Relaxed structures from a DFT study of NO on Te's site in free-standing monolayer 2H-MoTe2

They can include metastable forms and reference structures, such as a clean host or a free molecule. Learned potentials proposed many of the starting structures, and made any amorphous part.

A slab (Mo36NOTe71, charge +2, net moment 1 μB), relaxed in r2SCAN+rVV10:
109
Lattice="21.2375 0 0 -10.6187 18.3922 0 0 0 20" pbc="T T F"
Te 0.07 2.072 7.98
Te 3.579 2.073 8.269
Te 7.101 2.057 8.334
Te 1.803 5.117 8.301
Te 5.343 5.136 8.327
Te 5.249 17.346 8.269
Te 8.851 17.342 8.265
Te -8.836 17.375 8.265
Te -5.282 17.363 8.299
Te -1.765 17.361 8.346
Te 14.153 2.038 8.362
Te 10.62 2.053 8.351
Te 17.717 2.06 8.393
Te -1.766 5.004 8.404
Te 8.867 5.128 8.365
Te 12.394 5.117 8.382
Te 15.933 5.112 8.37
Te -3.533 8.136 8.393
Te 0.001 8.143 8.361
Te 3.556 8.178 8.367
Te 7.098 8.193 8.379
Te 10.626 8.189 8.387
Te 14.158 8.175 8.395
Te -5.317 11.219 8.389
Te -1.772 11.207 8.384
Te 1.772 11.218 8.377
Te 5.323 11.239 8.379
Te 12.38 11.246 8.393
Te 8.853 11.255 8.396
Te -7.084 14.302 8.358
Te -3.54 14.284 8.362
Te -0.006 14.281 8.357
Te 3.533 14.286 8.376
Te 7.077 14.318 8.386
Te 10.614 14.315 8.359
Te 1.755 17.362 8.368
Mo 0.061 0.214 10.001
Mo 1.685 2.994 10.002
Mo 3.552 0.028 10.065
Mo 7.07 0.005 10.124
Mo 10.605 0.014 10.149
Mo 5.308 3.089 10.109
Mo 8.854 3.074 10.15
Mo 0.026 6.065 10.132
Mo 3.56 6.101 10.132
Mo -5.317 15.35 10.135
Mo -8.87 15.382 10.125
Mo 8.864 15.395 10.146
Mo 6.941 18.289 10.135
Mo -1.487 2.881 10.168
Mo 12.386 3.056 10.163
Mo 15.908 3.074 10.163
Mo 7.088 6.136 10.159
Mo 10.624 6.141 10.178
Mo 14.172 6.122 10.182
Mo 17.709 6.075 10.182
Mo -1.757 9.148 10.178
Mo 1.769 9.161 10.165
Mo 5.32 9.196 10.176
Mo 8.86 9.209 10.189
Mo 12.388 9.204 10.192
Mo 15.937 9.172 10.191
Mo -3.546 12.246 10.171
Mo 0 12.246 10.168
Mo 3.549 12.242 10.173
Mo -7.088 12.273 10.176
Mo 7.079 12.278 10.187
Mo 10.617 12.3 10.187
Mo -1.77 15.32 10.15
Mo 1.754 15.312 10.158
Mo 5.301 15.378 10.155
Mo 3.566 18.372 10.151
N 19.381 0.755 10.349
O 0.182 2.075 11.014
Te 7.057 2.05 11.921
Te 3.476 2.063 11.859
Te -1.687 4.964 11.942
Te 1.775 4.989 11.891
Te 5.315 5.096 11.942
Te -3.554 14.314 11.943
Te 3.532 14.301 11.948
Te -7.094 14.357 11.935
Te 7.078 14.356 11.948
Te -5.331 17.404 11.913
Te -1.789 17.375 11.935
Te 1.751 17.368 11.937
Te -8.866 17.509 11.864
Te 8.898 17.451 11.903
Te 10.605 2.044 11.957
Te 14.149 2.025 11.956
Te 17.669 2.079 11.953
Te 8.848 5.107 11.962
Te 12.39 5.099 11.968
Te 15.94 5.1 11.987
Te -3.517 8.129 11.98
Te 0.016 8.102 11.958
Te 3.542 8.133 11.952
Te 7.085 8.17 11.973
Te 10.622 8.177 11.988
Te 14.161 8.167 11.986
Te -5.312 11.237 11.973
Te -1.768 11.214 11.962
Te 1.768 11.212 11.961
Te 5.311 11.235 11.981
Te 8.853 11.26 11.984
Te 12.388 11.26 11.983
Te -0.013 14.295 11.96
Te 10.639 14.378 11.958
Te 5.255 17.355 12.02

A slab (Mo36NOTe71, charge +2, net moment 3 μB), relaxed in r2SCAN+rVV10:
109
Lattice="21.2375 0 0 -10.6187 18.3922 0 0 0 20" pbc="T T F"
Te 0.074 2.082 7.961
Te 3.567 2.063 8.3
Te 17.682 2.08 8.326
Te -1.761 5.068 8.328
Te 1.804 5.116 8.3
Te 5.271 17.344 8.295
Te 8.876 17.331 8.326
Te -8.877 17.392 8.327
Te 10.625 2.048 8.39
Te 14.166 2.029 8.398
Te 7.093 2.051 8.369
Te 5.342 5.123 8.354
Te 8.867 5.112 8.393
Te 12.398 5.108 8.402
Te 15.938 5.114 8.377
Te -3.533 8.157 8.387
Te 0.009 8.171 8.354
Te 3.557 8.176 8.369
Te 7.094 8.182 8.392
Te 10.632 8.178 8.406
Te 14.164 8.171 8.4
Te -5.31 11.235 8.408
Te -1.772 11.23 8.388
Te 1.771 11.234 8.387
Te 5.32 11.237 8.39
Te 8.857 11.242 8.403
Te 12.392 11.24 8.399
Te -7.087 14.313 8.388
Te -3.545 14.302 8.388
Te -0.006 14.297 8.387
Te 3.536 14.294 8.397
Te 7.074 14.312 8.398
Te 10.631 14.305 8.377
Te -5.304 17.373 8.354
Te -1.771 17.368 8.387
Te 1.762 17.366 8.397
Mo 1.664 3 10.005
Mo 3.515 0.029 10.113
Mo 0.028 0.236 10.08
Mo -1.547 2.964 10.08
Mo 5.3 3.081 10.142
Mo 0.018 6.089 10.113
Mo 3.552 6.107 10.142
Mo 6.97 18.325 10.146
Mo 7.068 0.013 10.168
Mo 10.611 0.01 10.187
N 19.336 0.941 10.174
Mo 8.849 3.064 10.186
Mo 12.398 3.059 10.193
Mo 15.958 3.068 10.168
Mo -3.504 6.087 10.164
Mo 7.091 6.133 10.181
Mo 10.628 6.131 10.2
Mo 14.179 6.123 10.194
Mo -1.756 9.17 10.175
Mo 1.779 9.174 10.168
Mo 5.312 9.191 10.186
Mo 8.857 9.197 10.2
Mo 12.403 9.2 10.204
Mo 15.937 9.176 10.196
Mo 3.547 12.244 10.188
Mo -3.532 12.262 10.191
Mo -0.005 12.253 10.186
Mo 7.082 12.267 10.193
Mo 10.627 12.277 10.194
Mo 14.149 12.272 10.196
Mo -5.32 15.346 10.175
Mo -1.776 15.32 10.185
Mo 1.764 15.319 10.187
Mo 8.87 15.345 10.169
Mo -8.866 15.374 10.164
Mo 5.301 15.377 10.179
Mo 3.583 18.354 10.179
O 0.131 2.114 10.993
Te 3.438 2.075 11.888
Te -1.684 4.984 11.922
Te 1.75 4.998 11.888
Te 0.016 8.112 11.949
Te -5.352 17.409 11.949
Te -8.91 17.5 11.923
Te 10.617 2.046 11.99
Te 14.192 2.026 11.966
Te 7.046 2.054 11.965
Te 17.742 2.076 11.969
Te 5.303 5.101 11.96
Te 8.849 5.105 11.988
Te 12.404 5.103 11.993
Te 15.969 5.099 11.977
Te -3.509 8.13 11.973
Te 3.535 8.133 11.965
Te 7.08 8.17 11.989
Te 10.628 8.176 11.999
Te 14.173 8.165 12
Te -5.305 11.238 11.984
Te -1.766 11.215 11.981
Te 1.768 11.214 11.975
Te 5.314 11.231 11.99
Te 8.855 11.25 11.993
Te 12.391 11.251 12
Te -7.098 14.347 11.973
Te -3.556 14.315 11.981
Te -0.007 14.297 11.985
Te 3.543 14.299 11.973
Te 7.084 14.336 11.966
Te 10.634 14.339 11.978
Te -1.789 17.375 11.974
Te 1.77 17.37 11.973
Te 5.302 17.362 12.039
Te 8.903 17.387 11.969

A slab (Mo36NOTe71, net moment 1 μB), relaxed in r2SCAN+rVV10:
109
Lattice="21.2375 0 0 -10.6187 18.3922 0 0 0 20" pbc="T T F"
Te 0 2.085 8.009
Te -1.787 5.159 8.223
Te 1.788 5.159 8.222
Te 3.531 2.043 8.267
Te 7.064 2.045 8.342
Te 10.619 2.049 8.343
Te 14.174 2.045 8.342
Te 17.707 2.043 8.267
Te 5.313 5.11 8.307
Te 8.849 5.103 8.337
Te 12.389 5.103 8.337
Te 15.925 5.11 8.307
Te -3.545 8.197 8.301
Te 0 8.219 8.275
Te 3.546 8.197 8.301
Te 7.08 8.171 8.327
Te 10.619 8.166 8.336
Te 14.158 8.171 8.327
Te -5.309 11.244 8.329
Te 5.31 11.244 8.329
Te 8.845 11.232 8.342
Te 12.393 11.232 8.341
Te -1.772 11.267 8.317
Te 1.773 11.267 8.317
Te -7.067 14.295 8.307
Te -3.549 14.326 8.347
Te 0.001 14.327 8.331
Te 3.55 14.326 8.347
Te 7.068 14.295 8.308
Te 10.619 14.283 8.321
Te -5.334 17.379 8.327
Te -1.775 17.386 8.338
Te 1.776 17.386 8.339
Te 5.335 17.379 8.328
Te -8.937 17.389 8.438
Te 8.938 17.389 8.438
Mo -1.667 3.084 9.958
Mo 1.667 3.084 9.958
Mo 0 6.141 10.027
Mo 3.531 0.039 10.118
Mo 10.619 0.009 10.136
Mo 17.707 0.039 10.118
Mo 5.255 3.076 10.103
Mo 8.839 3.066 10.134
Mo 12.399 3.066 10.135
Mo 15.983 3.076 10.103
Mo -3.525 6.136 10.075
Mo 3.525 6.136 10.075
Mo 7.069 6.127 10.119
Mo 10.619 6.126 10.133
Mo 14.169 6.127 10.119
Mo -5.305 9.194 10.116
Mo -1.767 9.207 10.093
Mo 1.768 9.207 10.093
Mo 5.306 9.194 10.116
Mo 8.845 9.185 10.129
Mo 12.393 9.185 10.129
Mo -7.07 12.268 10.129
Mo -3.541 12.265 10.123
Mo 0 12.277 10.118
Mo 3.542 12.265 10.123
Mo 7.07 12.268 10.129
Mo 10.619 12.255 10.132
Mo 8.831 15.222 10.136
Mo 12.407 15.222 10.136
Mo -5.343 15.341 10.132
Mo -1.768 15.345 10.131
Mo 1.769 15.345 10.131
Mo 5.344 15.341 10.133
Mo -3.561 18.389 10.13
Mo 3.562 18.389 10.13
Mo 0.001 0.392 10.198
N 0 2.284 10.896
Te -1.719 5.063 11.825
Te 1.719 5.063 11.825
Te -8.893 17.366 11.844
Te 8.894 17.366 11.845
Te 3.388 2.094 11.86
Te 7.027 2.056 11.907
Te 10.619 2.051 11.929
Te 14.211 2.056 11.907
Te 17.85 2.094 11.861
Te 5.271 5.112 11.896
Te 8.836 5.109 11.924
Te 12.402 5.109 11.924
Te 15.967 5.112 11.896
Te -3.519 8.16 11.892
Te 0 8.152 11.866
Te 3.52 8.16 11.892
Te 7.066 8.166 11.918
Te 10.619 8.168 11.926
Te 14.172 8.166 11.918
Te -5.301 11.231 11.918
Te -1.765 11.237 11.906
Te 1.766 11.237 11.906
Te 5.301 11.231 11.918
Te 8.842 11.229 11.919
Te 12.397 11.229 11.919
Te -3.548 14.318 11.912
Te 0 14.313 11.922
Te 3.549 14.318 11.912
Te -5.347 17.395 11.927
Te -1.781 17.385 11.927
Te 1.781 17.385 11.927
Te 5.347 17.395 11.928
O 0 1.507 11.991
Te -7.062 14.288 11.958
Te 7.063 14.288 11.958
Te 10.619 14.278 11.95

A slab (Mo36NOTe71, net moment 1 μB), relaxed in r2SCAN+rVV10:
109
Lattice="21.2375 0 0 -10.6187 18.3922 0 0 0 20" pbc="T T F"
Te 0.059 2.078 7.978
Te 3.548 2.055 8.333
Te -1.773 5.09 8.34
Te 1.784 5.11 8.333
Te -8.867 17.377 8.341
Te 5.29 17.359 8.33
Te 7.085 2.048 8.398
Te 14.155 2.046 8.411
Te 10.618 2.05 8.416
Te 17.658 2.116 8.364
Te 5.324 5.117 8.384
Te 8.857 5.114 8.421
Te 12.392 5.114 8.433
Te 15.921 5.134 8.401
Te -3.536 8.168 8.417
Te 0.002 8.178 8.381
Te 3.547 8.177 8.398
Te 7.088 8.179 8.422
Te 10.624 8.178 8.433
Te 14.159 8.183 8.428
Te -5.31 11.239 8.429
Te -1.771 11.239 8.415
Te 1.772 11.24 8.411
Te 5.315 11.236 8.416
Te 8.855 11.241 8.433
Te 12.396 11.236 8.429
Te -7.083 14.312 8.416
Te -3.54 14.304 8.416
Te -0.003 14.303 8.409
Te 3.541 14.302 8.416
Te 7.08 14.301 8.412
Te 10.637 14.287 8.401
Te 8.892 17.3 8.363
Te -5.305 17.37 8.381
Te -1.768 17.372 8.411
Te 1.768 17.373 8.416
Mo 1.651 2.996 10.034
Mo 3.51 0.013 10.137
Mo 0.052 0.189 10.102
N 19.423 0.996 10.126
Mo -1.58 3.017 10.102
Mo -0.004 6.099 10.137
Mo 7.019 18.357 10.147
Mo 7.066 0.007 10.191
Mo 10.615 0.01 10.207
Mo 5.29 3.073 10.167
Mo 8.843 3.067 10.209
Mo 12.39 3.059 10.215
Mo 15.917 3.103 10.192
Mo -3.513 6.098 10.189
Mo 3.537 6.11 10.167
Mo 7.075 6.128 10.206
Mo 10.62 6.134 10.225
Mo 14.171 6.141 10.22
Mo -5.303 9.19 10.221
Mo -1.756 9.183 10.199
Mo 1.77 9.181 10.191
Mo 5.307 9.19 10.209
Mo 8.852 9.196 10.225
Mo 12.394 9.199 10.23
Mo -7.081 12.271 10.221
Mo -3.538 12.262 10.214
Mo 0.001 12.261 10.206
Mo 3.547 12.254 10.207
Mo 7.075 12.265 10.215
Mo 10.633 12.267 10.22
Mo -5.314 15.345 10.199
Mo -1.769 15.328 10.206
Mo 1.765 15.324 10.204
Mo 8.876 15.299 10.192
Mo -8.864 15.365 10.189
Mo 5.314 15.366 10.193
Mo 3.576 18.377 10.193
O 0.118 2.112 10.988
Te 3.422 2.066 11.905
Te 1.73 4.996 11.905
Te 7.04 2.05 11.983
Te 10.612 2.045 12.007
Te 14.183 2.035 11.991
Te 17.738 2.093 11.963
Te -1.702 5.011 11.959
Te 5.286 5.095 11.98
Te 8.839 5.106 12.008
Te 12.398 5.105 12.01
Te 15.956 5.116 12.004
Te -3.512 8.142 11.992
Te 0.01 8.121 11.971
Te 3.525 8.137 11.984
Te 7.072 8.167 12.008
Te 10.62 8.175 12.022
Te 14.169 8.176 12.022
Te -5.304 11.243 12.011
Te -1.763 11.226 11.999
Te 1.77 11.223 11.993
Te 5.307 11.233 12.007
Te 12.396 11.248 12.022
Te 8.85 11.25 12.011
Te -7.093 14.345 11.992
Te -3.548 14.318 11.998
Te 0 14.305 12.002
Te 3.55 14.312 11.987
Te 7.084 14.331 11.991
Te 10.639 14.326 12.004
Te -5.351 17.405 11.971
Te -1.783 17.379 11.993
Te 1.781 17.376 11.987
Te 5.328 17.381 12.021
Te 8.912 17.381 11.964
Te -8.9 17.478 11.959

A slab (Mo36NOTe71, net moment 1 μB), relaxed in r2SCAN+rVV10:
109
Lattice="21.2375 0 0 -10.6187 18.3922 0 0 0 20" pbc="T T F"
Te 0.055 2.074 7.959
Te 3.562 2.043 8.338
Te 1.78 5.129 8.338
Te 7.092 2.041 8.404
Te 10.617 2.049 8.425
Te 14.143 2.044 8.421
Te 17.633 2.124 8.371
Te -1.777 5.09 8.379
Te 5.318 5.115 8.393
Te 8.853 5.112 8.427
Te 12.387 5.114 8.44
Te 15.914 5.142 8.416
Te -3.535 8.183 8.422
Te 0 8.187 8.393
Te 3.543 8.188 8.405
Te 7.083 8.178 8.427
Te 10.622 8.178 8.441
Te 14.159 8.187 8.435
Te -5.305 11.242 8.439
Te -1.766 11.246 8.428
Te 1.774 11.249 8.424
Te 5.312 11.237 8.426
Te 8.852 11.237 8.44
Te 12.399 11.235 8.435
Te -7.07 14.305 8.421
Te -3.533 14.306 8.428
Te 0.005 14.309 8.424
Te 3.549 14.313 8.434
Te 7.071 14.292 8.42
Te 10.64 14.278 8.416
Te 8.886 17.275 8.37
Te -8.869 17.373 8.378
Te -5.298 17.366 8.392
Te -1.76 17.371 8.423
Te 1.78 17.376 8.434
Te 5.316 17.375 8.367
Mo 1.659 3.001 10.036
Mo 0.052 0.217 10.143
Mo -1.554 3.001 10.144
Mo 3.525 0.008 10.153
Mo 7.074 0.004 10.203
Mo 10.621 0.011 10.221
O 19.442 1.006 10.188
Mo 5.301 3.065 10.172
Mo 8.842 3.065 10.217
Mo 12.383 3.061 10.226
Mo 15.885 3.108 10.206
Mo -3.529 6.129 10.202
Mo -0.001 6.114 10.154
Mo 3.534 6.124 10.172
Mo 7.073 6.128 10.211
Mo 10.616 6.132 10.231
Mo 14.16 6.149 10.228
Mo -5.302 9.193 10.23
Mo -1.758 9.19 10.212
Mo 1.77 9.19 10.203
Mo 5.304 9.191 10.218
Mo 8.847 9.194 10.231
Mo 12.394 9.2 10.236
Mo -7.078 12.271 10.23
Mo -3.533 12.266 10.226
Mo 0.005 12.267 10.221
Mo 3.549 12.259 10.221
Mo 7.072 12.26 10.226
Mo 10.634 12.255 10.228
Mo -8.845 15.337 10.202
Mo -5.309 15.341 10.212
Mo -1.763 15.33 10.22
Mo 1.771 15.329 10.221
Mo 8.863 15.27 10.206
Mo 5.325 15.369 10.214
Mo 3.583 18.386 10.214
Mo 7.042 18.371 10.185
N 0.115 2.11 10.878
Te 3.433 2.065 11.911
Te 1.735 5.006 11.912
Te 7.045 2.047 11.995
Te 10.608 2.047 12.02
Te 14.164 2.041 12.014
Te 17.691 2.121 12.001
Te -1.711 5.032 11.964
Te 5.283 5.094 11.982
Te 8.835 5.106 12.015
Te 12.391 5.109 12.02
Te 15.941 5.13 12.013
Te 0.01 8.133 11.987
Te 3.524 8.144 11.996
Te -3.515 8.161 12.013
Te 7.069 8.165 12.015
Te 10.617 8.175 12.027
Te 14.166 8.182 12.032
Te -5.302 11.245 12.021
Te -1.76 11.233 12.013
Te 1.773 11.23 12.007
Te 5.306 11.23 12.02
Te 8.849 11.243 12.02
Te 12.398 11.244 12.031
Te -7.079 14.334 12.012
Te -3.541 14.319 12.012
Te 0.004 14.309 12.018
Te 3.555 14.316 12.004
Te 7.079 14.313 12.013
Te 10.643 14.307 12.013
Te 8.912 17.326 12.002
Te -5.34 17.401 11.986
Te -1.777 17.38 12.007
Te 1.786 17.379 12.004
Te 5.341 17.39 12.041
Te -8.885 17.46 11.964

A slab (Mo36NOTe71, net moment 1 μB), relaxed in r2SCAN+rVV10:
109
Lattice="21.2375 0 0 -10.6187 18.3922 0 0 0 20" pbc="T T F"
Te 0.002 2.045 7.87
Te 17.699 2.049 8.126
Te -1.769 5.11 8.125
Te -8.848 17.37 8.126
Te 8.854 17.368 8.126
Te 7.076 2.044 8.198
Te 10.618 2.046 8.208
Te 14.159 2.046 8.192
Te 3.525 2.054 8.158
Te 1.771 5.091 8.159
Te 5.307 5.108 8.182
Te 8.846 5.109 8.213
Te 12.386 5.109 8.209
Te 15.924 5.112 8.171
Te -3.541 8.171 8.194
Te 0 8.182 8.169
Te 3.539 8.171 8.198
Te 7.078 8.172 8.213
Te 10.617 8.173 8.212
Te 14.156 8.175 8.208
Te -5.312 11.238 8.205
Te -1.772 11.241 8.202
Te 1.771 11.239 8.206
Te 5.311 11.237 8.207
Te 8.848 11.237 8.208
Te 12.388 11.237 8.208
Te -7.082 14.305 8.194
Te -3.54 14.303 8.202
Te 0 14.305 8.203
Te 3.54 14.303 8.202
Te 7.082 14.305 8.192
Te 10.619 14.301 8.171
Te -5.302 17.367 8.169
Te -1.769 17.371 8.206
Te 1.768 17.371 8.203
Te 5.303 17.367 8.163
Mo 0.003 0.152 9.839
Mo -1.637 2.992 9.839
Mo 3.521 0.001 9.936
Mo 17.716 0.01 9.925
Mo 1.615 2.975 9.879
Mo -0.009 6.114 9.936
Mo 7.061 0 9.987
Mo 10.619 0.004 9.999
Mo 14.177 0 9.981
Mo 5.284 3.07 9.972
Mo 8.841 3.063 10.001
Mo 12.396 3.064 9.998
Mo 15.962 3.072 9.957
Mo 3.531 6.107 9.972
Mo 7.063 6.121 10
Mo 10.618 6.131 10.007
Mo 14.17 6.123 9.993
Mo 17.711 6.094 9.959
Mo -5.306 9.19 9.997
Mo -1.762 9.183 9.983
Mo 1.761 9.18 9.987
Mo 5.303 9.191 10.001
Mo 8.849 9.195 10.007
Mo 12.386 9.195 10.006
Mo -7.083 12.268 9.997
Mo -3.544 12.259 9.998
Mo -0.002 12.261 9.997
Mo 3.544 12.26 9.999
Mo 7.082 12.268 9.998
Mo 10.617 12.275 9.993
Mo -5.317 15.34 9.983
Mo -1.771 15.326 9.997
Mo 1.771 15.327 9.997
Mo 5.319 15.343 9.981
Mo 8.872 15.354 9.957
Mo 12.364 15.356 9.959
N -0.085 1.995 10.876
Te 3.435 2.043 11.71
Te 17.822 2.056 11.7
Te -1.723 4.992 11.708
Te 1.716 5.018 11.71
Te -8.926 17.469 11.708
Te 8.922 17.472 11.7
Te 7.045 2.043 11.78
Te 10.621 2.045 11.794
Te 14.203 2.048 11.769
Te 5.278 5.091 11.787
Te 8.839 5.105 11.796
Te 12.4 5.105 11.793
Te 15.958 5.09 11.773
Te -3.523 8.133 11.768
Te -0.005 8.13 11.769
Te 3.522 8.146 11.78
Te 7.071 8.168 11.796
Te 10.618 8.174 11.804
Te 14.166 8.166 11.792
Te -5.313 11.238 11.792
Te -1.771 11.225 11.785
Te 1.768 11.227 11.785
Te 5.312 11.241 11.794
Te 8.851 11.252 11.793
Te 12.385 11.251 11.792
Te -7.106 14.34 11.769
Te -3.553 14.311 11.785
Te 0 14.305 11.792
Te 3.554 14.315 11.784
Te 7.105 14.342 11.769
Te 10.617 14.34 11.773
Te -5.351 17.388 11.769
Te -1.782 17.375 11.785
Te 1.786 17.378 11.784
Te 5.355 17.397 11.762
O 0.131 2.12 12.13

A slab (Mo36NOTe71, charge +1), relaxed in r2SCAN+rVV10:
109
Lattice="21.2375 0 0 -10.6187 18.3922 0 0 0 20" pbc="T T F"
Te 0.04 2.067 7.971
Te 3.553 2.058 8.303
Te -1.772 5.097 8.315
Te 1.79 5.114 8.303
Te 5.269 17.346 8.283
Te -8.862 17.371 8.318
Te 7.091 2.053 8.375
Te 10.617 2.057 8.397
Te 14.148 2.05 8.382
Te 17.659 2.118 8.356
Te 5.335 5.123 8.36
Te 8.864 5.121 8.409
Te 12.393 5.122 8.43
Te 15.918 5.139 8.385
Te -3.54 8.171 8.408
Te 0.005 8.182 8.358
Te 3.555 8.18 8.375
Te 7.098 8.181 8.411
Te 10.629 8.181 8.433
Te 14.155 8.183 8.43
Te -5.316 11.237 8.425
Te -1.774 11.24 8.401
Te 1.773 11.239 8.39
Te 5.322 11.232 8.399
Te 8.862 11.238 8.432
Te 12.393 11.234 8.432
Te -7.085 14.306 8.41
Te -3.544 14.301 8.402
Te -0.007 14.301 8.388
Te 3.538 14.294 8.393
Te 7.081 14.293 8.386
Te 10.638 14.281 8.389
Te 8.895 17.298 8.358
Te -5.303 17.369 8.359
Te -1.77 17.372 8.389
Te 1.76 17.373 8.392
Mo 1.657 3 10.005
Mo 3.506 0.018 10.112
Mo 0.071 0.196 10.075
N 19.403 0.985 10.1
Mo -1.564 3.03 10.073
Mo 5.29 3.075 10.14
Mo 0 6.094 10.11
Mo 3.54 6.109 10.14
Mo 6.994 18.343 10.1
Mo 7.066 0.011 10.169
Mo 10.612 0.015 10.186
Mo 8.844 3.071 10.193
Mo 12.393 3.057 10.2
Mo 15.902 3.105 10.171
Mo -3.506 6.087 10.172
Mo 7.079 6.129 10.193
Mo 10.621 6.137 10.224
Mo 14.18 6.137 10.218
Mo -5.304 9.188 10.219
Mo -1.752 9.18 10.184
Mo 1.774 9.178 10.169
Mo 5.312 9.188 10.195
Mo 8.855 9.196 10.226
Mo 12.393 9.198 10.236
Mo 3.55 12.249 10.188
Mo -7.084 12.27 10.221
Mo -3.54 12.261 10.206
Mo 0.002 12.261 10.189
Mo 7.074 12.269 10.204
Mo 10.633 12.276 10.222
Mo -5.317 15.35 10.185
Mo -1.77 15.33 10.189
Mo 1.765 15.323 10.18
Mo 8.87 15.286 10.176
Mo -8.871 15.376 10.175
Mo 5.319 15.367 10.163
Mo 3.579 18.38 10.161
O 0.111 2.109 10.96
Te 3.424 2.072 11.88
Te 17.751 2.078 11.882
Te -1.686 5.016 11.943
Te 1.737 4.995 11.879
Te 8.904 17.401 11.885
Te -8.889 17.49 11.946
Te 10.61 2.045 11.992
Te 14.178 2.026 11.976
Te 7.037 2.053 11.962
Te 5.285 5.093 11.959
Te 8.837 5.104 12.002
Te 12.401 5.1 12.004
Te 15.972 5.109 11.999
Te -3.504 8.136 11.979
Te 0.018 8.117 11.95
Te 3.527 8.132 11.964
Te 7.069 8.164 12.002
Te 10.619 8.174 12.029
Te 14.173 8.172 12.026
Te -5.301 11.244 12.01
Te -1.759 11.225 11.986
Te 1.773 11.22 11.975
Te 5.306 11.231 11.995
Te 8.847 11.254 12.008
Te 12.394 11.252 12.027
Te -3.547 14.322 11.986
Te 0.001 14.306 11.984
Te 3.55 14.311 11.962
Te 7.073 14.331 11.979
Te 10.64 14.343 12.004
Te -7.095 14.354 11.982
Te -5.351 17.415 11.95
Te -1.785 17.383 11.974
Te 1.78 17.377 11.96
Te 5.316 17.376 11.991

A slab (Mo36NOTe71, charge +1, net moment 2 μB), relaxed in r2SCAN+rVV10:
109
Lattice="21.2375 0 0 -10.6187 18.3922 0 0 0 20" pbc="T T F"
Te 0.068 2.083 7.965
Te 3.564 2.066 8.302
Te 17.676 2.078 8.335
Te -1.766 5.07 8.333
Te 1.802 5.118 8.302
Te 5.339 5.126 8.348
Te 0.004 8.174 8.35
Te 5.265 17.344 8.31
Te 8.87 17.335 8.335
Te -8.881 17.391 8.338
Te 10.622 2.049 8.391
Te 14.161 2.033 8.4
Te 7.092 2.052 8.373
Te 8.866 5.117 8.395
Te 12.397 5.109 8.408
Te 15.932 5.114 8.381
Te -3.536 8.158 8.392
Te 3.554 8.181 8.373
Te 7.096 8.185 8.395
Te 10.629 8.18 8.406
Te 14.161 8.175 8.407
Te -5.316 11.236 8.406
Te -1.776 11.233 8.394
Te 1.769 11.237 8.388
Te 5.317 11.24 8.391
Te 8.854 11.246 8.408
Te 12.39 11.242 8.409
Te -7.091 14.316 8.392
Te -3.549 14.303 8.396
Te -0.01 14.3 8.386
Te 3.531 14.297 8.401
Te 7.073 14.313 8.402
Te 10.625 14.306 8.383
Te -5.309 17.373 8.351
Te -1.773 17.371 8.389
Te 1.759 17.368 8.401
Mo 1.659 3.001 10.006
Mo 3.519 0.033 10.114
Mo 0.023 0.244 10.087
Mo -1.55 2.966 10.083
Mo 5.295 3.089 10.139
Mo 0.017 6.095 10.112
Mo 3.553 6.107 10.138
Mo 7.058 0.008 10.167
Mo 10.608 0.013 10.188
N 19.334 0.945 10.183
Mo 8.851 3.07 10.185
Mo 12.393 3.058 10.195
Mo 15.95 3.07 10.172
Mo -3.512 6.087 10.166
Mo 7.082 6.132 10.179
Mo 10.627 6.136 10.201
Mo 14.177 6.126 10.197
Mo -5.3 9.182 10.198
Mo -1.755 9.169 10.175
Mo 1.767 9.174 10.166
Mo 5.315 9.194 10.184
Mo 8.859 9.201 10.201
Mo 12.394 9.198 10.207
Mo 3.546 12.246 10.188
Mo -7.085 12.277 10.199
Mo -3.546 12.257 10.192
Mo -0.003 12.258 10.185
Mo 7.076 12.268 10.196
Mo 10.622 12.279 10.198
Mo -1.775 15.327 10.185
Mo 1.754 15.318 10.188
Mo 8.866 15.346 10.175
Mo -8.871 15.369 10.169
Mo -5.327 15.352 10.176
Mo 5.303 15.367 10.183
Mo 6.969 18.328 10.153
Mo 3.572 18.367 10.183
O 0.128 2.12 10.998
Te 3.438 2.08 11.885
Te -1.686 4.989 11.919
Te 1.75 5.003 11.883
Te -8.911 17.502 11.92
Te 10.612 2.047 11.99
Te 14.185 2.032 11.97
Te 7.043 2.056 11.956
Te 17.736 2.078 11.97
Te 5.299 5.103 11.959
Te 8.845 5.11 11.984
Te 12.401 5.104 11.992
Te 15.964 5.101 11.98
Te -3.51 8.133 11.971
Te 0.012 8.115 11.951
Te 3.533 8.137 11.956
Te 7.079 8.17 11.984
Te 10.624 8.176 12.002
Te 14.17 8.169 11.998
Te -5.31 11.239 11.99
Te -1.768 11.218 11.975
Te 1.766 11.215 11.971
Te 5.309 11.232 11.99
Te 8.85 11.252 11.993
Te 12.39 11.252 11.998
Te -3.557 14.317 11.975
Te -0.012 14.298 11.986
Te 3.536 14.3 11.973
Te 7.082 14.335 11.97
Te 10.63 14.339 11.982
Te -7.099 14.35 11.975
Te -5.355 17.41 11.952
Te -1.793 17.38 11.972
Te 1.764 17.37 11.972
Te 5.293 17.361 12.035
Te 8.898 17.387 11.973
